Relaxed structures: I-42m Cu2ZnSiTe4(001) on F-43m InAs(100)

1 cell of Cu2ZnSiTe4(001) on 2 of InAs(100), with [100] along [001]; the film is strained by +2.3% and +2.3% in the plane and −2.9% along its normal. The learned potential PET-MAD placed the film on the substrate, for up to three pairs of terminations. DFT then relaxed up to 6 Å on each side of the interface, with the rest of the substrate held and the rest of the film rigid, and the same atoms of each slab alone.

The strained slab of I-42m Cu2ZnSiTe4(001) alone (8 Cu, 4 Si, 16 Te and 4 Zn atoms), relaxed in r2SCAN+rVV10:
32
Lattice="4.3047 4.3047 0 -4.3047 4.3047 0 0 0 33.6" pbc="T T F"
Cu 4.296 4.298 6.474
Te -1.92 4.176 6.617
Te 1.903 4.418 6.617
Zn 2.143 2.145 8.113
Si 2.143 6.45 8.173
Te -0.078 2.129 9.678
Te 0.059 6.462 9.677
Cu -0.009 4.296 11.048
Cu 4.294 4.294 11.048
Te 2.141 4.224 12.422
Te -2.161 4.38 12.419
Si 2.14 2.149 13.922
Zn 2.137 6.456 13.927
Te 0.066 2.142 15.427
Te -0.092 6.449 15.429
Cu -0.011 4.294 16.801
Cu 4.295 4.296 16.801
Te -2.164 4.224 18.175
Te 2.144 4.38 18.172
Zn 2.137 2.151 19.68
Si 2.14 6.454 19.675
Te -0.092 2.145 21.182
Te 0.066 6.446 21.18
Cu -0.009 4.296 22.554
Cu 4.294 4.294 22.554
Te 2.127 4.233 23.931
Te -2.147 4.367 23.928
Si 2.142 2.145 25.427
Zn 2.141 6.454 25.497
Te 0.115 1.901 26.972
Te -0.137 6.7 26.971
Cu -0.009 4.3 27.063

The interface (16 As, 8 Cu, 16 In, 4 Si, 16 Te and 4 Zn atoms), relaxed in r2SCAN+rVV10:
64
Lattice="4.3047 4.3047 0 -4.3047 4.3047 0 0 0 61.44" pbc="T T F"
As 2.148 4.309 6.936
In 2.151 2.656 8.852
In 2.152 5.948 8.867
As 0.004 2.158 10.306
As -0.005 6.462 10.305
In -4.281 4.311 11.854
In -0.024 4.31 11.854
As -2.152 4.305 13.366
As 2.152 4.305 13.366
In -2.152 2.152 14.888
In 2.152 2.152 14.888
As 0 2.152 16.41
As 0 6.457 16.41
In 0 0 17.932
In 0 4.305 17.932
As -2.152 4.305 19.454
As 2.152 4.305 19.454
In -2.152 2.152 20.976
In 2.152 2.152 20.976
As 0 2.152 22.497
As 0 6.457 22.497
In 0 0 24.019
In 0 4.305 24.019
As -2.152 4.305 25.541
As 2.152 4.305 25.541
In 2.151 6.451 27.044
In 2.146 2.167 27.095
As -0.038 2.041 28.616
As 0.03 6.327 28.607
In -3.828 4.147 30.063
In -0.396 4.154 30.145
As -2.158 5.034 31.813
Cu -2.533 3.162 33.164
Te -0.295 2.338 33.958
Te -0.495 6.865 34.048
Zn -0.361 4.586 35.478
Si 3.937 4.623 35.534
Te -2.586 4.613 37.042
Te 1.851 4.622 37.036
Cu 1.788 2.464 38.411
Cu 1.786 6.767 38.411
Te -0.363 2.549 39.782
Te -0.366 6.697 39.786
Si -0.367 4.622 41.286
Zn 3.935 4.624 41.29
Te -2.442 4.614 42.79
Te 1.705 4.617 42.792
Cu 1.786 2.462 44.164
Cu 1.788 6.768 44.164
Te -0.366 2.392 45.539
Te -0.363 6.853 45.535
Zn -0.37 4.624 47.044
Si 3.937 4.622 47.039
Te -2.599 4.617 48.545
Te 1.863 4.614 48.543
Cu 1.788 2.464 49.917
Cu 1.786 6.767 49.917
Te -0.349 2.535 51.291
Te -0.38 6.705 51.294
Si -0.366 4.617 52.791
Zn 3.938 4.622 52.861
Te -2.392 4.374 54.335
Te 1.66 4.868 54.335
Cu 1.788 2.468 54.426
